Relaxed point defects in PtSi64 (R-3m)

Each is one defect in a periodic cell, named by the atoms that it adds and removes. Nearby atoms may have rearranged, and its site needn't be the most stable one. Unless it was free, the lattice is the bulk crystal's, which may come from another functional.

One interstitial Cu atom (CuPtSi64, charge +3), loosely relaxed in r2SCAN:
66
Lattice="7.7282 4.4619 6.3065 -7.7282 4.4619 6.3065 0 -8.9238 6.3065" pbc="T T T"
Si 0.022 -2.254 2.79
Si -1.966 1.116 2.82
Si 1.957 1.116 2.826
Si -0.001 -0.004 3.527
Si 0.072 -6.572 5.819
Si 5.724 3.22 5.8
Si -1.954 -3.25 5.885
Si 1.988 -3.301 5.883
Si -3.879 0.004 5.927
Si 0.009 0.005 5.883
Si 3.872 0.006 5.937
Si -5.698 3.204 5.853
Si 1.944 3.344 5.92
Si -1.903 3.359 5.899
Cu -1.949 -5.54 6.423
Si 1.932 -1.095 6.694
Si 0.009 2.224 6.678
Si 0.115 -4.374 6.781
Si -1.91 -1.06 6.75
Si -3.772 2.231 6.773
Si 3.846 2.219 6.762
Si 3.846 -4.477 9.036
Si -5.789 -1.101 9.032
Si 1.92 -1.114 9.042
Si -0.013 2.223 9.029
Si -1.948 5.559 9.017
Si -3.867 -4.454 9.07
Si 0.012 -4.453 9.124
Si -1.928 -1.113 9.094
Si 5.791 -1.097 9.064
Si -3.849 2.241 9.115
Si 3.868 2.244 9.103
Si 1.936 5.561 9.062
Si -3.874 -2.224 9.823
Si 3.861 -2.239 9.794
Si 1.924 1.119 9.813
Si 5.802 1.127 9.848
Si -0.008 4.458 9.797
Si -1.936 -5.569 9.856
Si 1.951 -5.571 9.884
Si 0.011 -2.214 9.881
Si -5.774 1.106 9.852
Si -1.915 1.115 9.878
Si -3.836 4.467 9.9
Si 3.847 4.462 9.891
Si 3.737 -2.262 12.136
Si -0.05 4.397 12.138
Si -3.84 -2.217 12.164
Si -0.007 -2.21 12.23
Si -1.928 1.115 12.229
Si 1.862 1.139 12.156
Pt 7.716 -4.444 12.61
Si 1.88 -3.367 13.031
Si -1.93 -3.345 12.981
Si -3.858 -0.006 12.999
Si -0.009 0.005 13.034
Si 3.775 0.074 13.029
Si -1.949 3.331 13.024
Si 1.928 3.363 12.996
Si 5.64 -3.376 13.099
Si -5.653 -3.344 13.111
Si 0.091 6.54 13.067
Si 0.013 -0.002 15.39
Si -1.938 -1.136 16.085
Si 1.954 -1.142 16.13
Si 0.012 2.259 16.097

One interstitial Cu atom (CuPt2Si128, charge +1), relaxed in r2SCAN:
131
Lattice="7.7282 -4.4619 12.6129 -7.7282 -4.4619 12.6129 0 -8.9238 -12.6129" pbc="T T T"
Si -0.008 -8.908 -9.121
Si -0.002 -8.907 -6.749
Si -1.933 -9.976 -5.891
Si 1.919 -10.008 -5.932
Si -0.012 -6.688 -5.922
Si 1.918 -10.026 -3.571
Si -0.009 -6.693 -3.56
Si -1.931 -10.016 -3.537
Si -3.876 -11.133 -2.799
Si 3.854 -11.144 -2.812
Si 1.913 -7.805 -2.751
Si -0.023 -4.457 -2.797
Si -0.004 -11.128 -2.741
Si -1.935 -7.791 -2.733
Si -3.821 -11.118 -0.45
Si 3.817 -11.124 -0.461
Si -0.001 -11.135 -0.382
Si -1.93 -7.8 -0.371
Si 1.923 -7.81 -0.39
Si -0.011 -4.512 -0.448
Pt 7.719 -13.372 -0.002
Si -1.93 -12.267 0.362
Si 1.924 -12.26 0.378
Si -5.695 -12.168 0.423
Si 5.673 -12.195 0.421
Si -3.869 -8.911 0.382
Si -0.004 -8.911 0.427
Si 3.856 -8.917 0.378
Si -1.943 -5.571 0.401
Si 1.928 -5.576 0.366
Si -0.032 -2.36 0.414
Si -1.941 -12.278 2.715
Si 1.933 -12.265 2.734
Si -3.879 -8.93 2.738
Si 3.867 -8.924 2.735
Si 1.944 -5.555 2.71
Si -5.773 -12.238 2.773
Si 5.761 -12.242 2.769
Si 0.001 -8.914 2.795
Si -1.931 -5.559 2.761
Si -0.007 -2.245 2.76
Si -0.005 -13.38 3.498
Si -1.957 -10.06 3.5
Si 1.952 -10.047 3.528
Si -3.879 -6.69 3.491
Si 3.861 -6.686 3.498
Si 0.025 -6.644 3.502
Si 1.928 -3.339 3.533
Si -3.862 -13.364 3.562
Si 3.849 -13.364 3.565
Si -5.798 -10.022 3.572
Si 5.781 -10.025 3.565
Si -1.941 -3.329 3.552
Si -2.01 -10.212 5.842
Si -3.991 -6.695 5.841
Si 3.905 -6.667 5.85
Si 0.198 -6.517 5.838
Si -3.868 -13.379 5.918
Si -0.006 -13.429 5.851
Si 3.854 -13.368 5.921
Si 2.012 -10.105 5.878
Si -5.807 -10.032 5.926
Si 5.791 -10.03 5.919
Si -1.945 -3.254 5.905
Si 1.973 -3.297 5.881
Pt -0.066 -8.828 6.27
Cu -1.911 -5.619 6.409
Si -1.941 -14.494 6.688
Si 1.927 -14.489 6.683
Si 0.01 -11.27 6.728
Si -5.856 -7.813 6.723
Si 5.79 -7.801 6.686
Si 3.862 -4.456 6.682
Si -3.942 -4.407 6.703
Si -3.921 -11.178 6.759
Si 3.892 -11.16 6.756
Si -2.187 -7.928 6.771
Si 2.077 -7.784 6.759
Si 0.062 -4.329 6.765
Si -1.938 -14.483 9.043
Si 1.92 -14.481 9.038
Si 5.773 -7.803 9.041
Si 3.849 -4.457 9.037
Si -3.873 -11.152 9.111
Si -0.006 -11.18 9.079
Si 3.855 -11.144 9.11
Si -5.806 -7.804 9.072
Si -1.992 -7.816 9.105
Si 1.951 -7.792 9.103
Si -3.88 -4.448 9.058
Si 0.002 -4.444 9.116
Si -0.008 -15.57 9.839
Si -0.013 -8.922 9.809
Si -5.789 -5.58 9.846
Si -1.953 -5.571 9.843
Si 5.754 -5.585 9.833
Si -1.939 -12.271 9.873
Si 1.923 -12.27 9.874
Si -3.899 -8.922 9.899
Si 3.865 -8.912 9.887
Si 1.937 -5.563 9.872
Si 0.013 -15.462 12.188
Si -1.942 -12.256 12.23
Si 1.927 -12.26 12.23
Si -3.871 -8.917 12.242
Si -0.011 -8.92 12.178
Si 3.856 -8.918 12.241
Si 5.674 -5.651 12.184
Si -5.693 -5.627 12.19
Si -1.937 -5.572 12.205
Si 1.913 -5.568 12.227
Si -1.935 -10.026 12.999
Si 1.913 -10.026 12.986
Si -0.016 -6.694 12.98
Si -0.011 -13.317 13.066
Si -3.83 -6.7 13.055
Si 3.802 -6.705 13.057
Si 1.915 -10.03 15.345
Si -0.014 -6.692 15.343
Si -0.006 -13.374 15.417
Si -1.928 -10.026 15.36
Si -3.86 -6.675 15.405
Si 3.852 -6.675 15.406
Si 1.911 -7.802 16.142
Si -0.007 -11.136 16.173
Si -1.932 -7.803 16.171
Si -0.021 -11.134 18.536
Si -1.931 -7.802 18.533
Si 1.877 -7.784 18.497
Si -0.017 -8.915 19.355
Si -0.014 -8.909 21.727

One interstitial Cu atom (CuPt2Si128, charge -1), relaxed in r2SCAN:
131
Lattice="7.7282 -4.4619 12.6129 -7.7282 -4.4619 12.6129 0 -8.9238 -12.6129" pbc="T T T"
Si -0.008 -8.912 -9.118
Si -0.002 -8.913 -6.746
Si -1.935 -9.993 -5.896
Si 1.921 -10.016 -5.93
Si -0.009 -6.688 -5.924
Si 1.923 -10.03 -3.569
Si -0.002 -6.695 -3.563
Si -1.926 -10.025 -3.539
Si -3.874 -11.144 -2.798
Si 3.856 -11.147 -2.809
Si 1.918 -7.805 -2.752
Si -0.013 -4.456 -2.798
Si 0 -11.133 -2.736
Si -1.932 -7.795 -2.739
Si 3.821 -11.127 -0.456
Si -0.008 -4.513 -0.45
Si -3.811 -11.123 -0.45
Si -0.001 -11.137 -0.384
Si -1.93 -7.801 -0.382
Si 1.921 -7.809 -0.39
Si -1.925 -12.272 0.37
Si 1.921 -12.262 0.378
Si -5.691 -12.174 0.422
Si 5.678 -12.198 0.425
Si -3.867 -8.912 0.377
Si -0.012 -8.912 0.424
Si 3.855 -8.916 0.38
Si -1.948 -5.57 0.395
Si 1.929 -5.573 0.372
Si -0.029 -2.361 0.415
Si -1.942 -12.276 2.717
Si 1.935 -12.264 2.735
Si -3.881 -8.93 2.724
Si 3.863 -8.925 2.736
Si 1.937 -5.561 2.714
Si -5.771 -12.24 2.773
Si 5.762 -12.245 2.77
Si -0.001 -8.912 2.793
Si -1.934 -5.559 2.755
Si -0.008 -2.249 2.757
Si -0.007 -13.379 3.501
Si -1.965 -10.054 3.496
Si 1.946 -10.044 3.535
Si -3.889 -6.69 3.48
Si 3.854 -6.687 3.505
Si 0.014 -6.645 3.507
Si -1.947 -3.326 3.549
Si 1.92 -3.343 3.538
Si -3.863 -13.364 3.565
Si 3.848 -13.365 3.566
Si -5.798 -10.021 3.57
Si 5.778 -10.026 3.566
Si -2.006 -10.184 5.839
Si -3.967 -6.69 5.823
Si 0.183 -6.524 5.824
Si -3.867 -13.377 5.921
Si 0.002 -13.427 5.854
Si 3.858 -13.373 5.92
Si 2.012 -10.1 5.878
Si -5.805 -10.027 5.922
Si 5.792 -10.032 5.921
Si 3.904 -6.67 5.857
Si -1.942 -3.27 5.892
Si 1.958 -3.314 5.89
Pt -0.056 -8.831 6.302
Cu -1.917 -5.612 6.398
Si -1.938 -14.493 6.687
Si 1.931 -14.495 6.683
Si 0 -11.267 6.732
Si -5.84 -7.801 6.711
Si 5.794 -7.8 6.69
Si 3.859 -4.456 6.686
Si -3.935 -4.409 6.709
Si -3.913 -11.168 6.753
Si 3.886 -11.161 6.756
Si -2.165 -7.896 6.795
Si 2.066 -7.771 6.77
Si 0.044 -4.35 6.78
Si -1.934 -14.484 9.042
Si 1.928 -14.489 9.036
Si 5.781 -7.808 9.041
Si -3.869 -4.456 9.047
Si 3.853 -4.461 9.039
Si -0.001 -11.182 9.078
Si -3.866 -11.148 9.108
Si 3.86 -11.145 9.109
Si -5.791 -7.802 9.065
Si -1.974 -7.822 9.113
Si 1.961 -7.793 9.114
Si 0.014 -4.451 9.123
Si -0.004 -15.572 9.837
Si -0.007 -8.926 9.824
Si -5.78 -5.577 9.844
Si -1.948 -5.576 9.842
Si 5.759 -5.587 9.832
Si -1.936 -12.269 9.873
Si 1.924 -12.273 9.872
Si -3.891 -8.919 9.903
Si 3.869 -8.911 9.891
Si 1.943 -5.563 9.885
Si 0.02 -15.465 12.185
Si -1.942 -12.254 12.229
Si 1.932 -12.259 12.227
Si -3.869 -8.916 12.242
Si 0.002 -8.919 12.185
Si 3.86 -8.921 12.236
Si 5.679 -5.658 12.183
Si -5.688 -5.636 12.184
Si -1.925 -5.577 12.208
Si 1.916 -5.573 12.228
Pt -0.006 -17.836 12.602
Si -1.933 -10.022 12.999
Si 1.916 -10.023 12.991
Si -0.014 -6.692 12.99
Si -0.011 -13.317 13.063
Si -3.826 -6.7 13.059
Si 3.797 -6.708 13.057
Si 1.914 -10.033 15.339
Si -0.011 -6.692 15.344
Si -0.006 -13.373 15.414
Si -1.931 -10.027 15.36
Si -3.865 -6.677 15.406
Si 3.853 -6.676 15.399
Si 1.908 -7.802 16.139
Si -0.009 -11.134 16.173
Si -1.934 -7.8 16.172
Si -0.014 -11.135 18.532
Si -1.93 -7.805 18.531
Si 1.891 -7.792 18.49
Si -0.015 -8.914 19.348
Si -0.006 -8.912 21.72
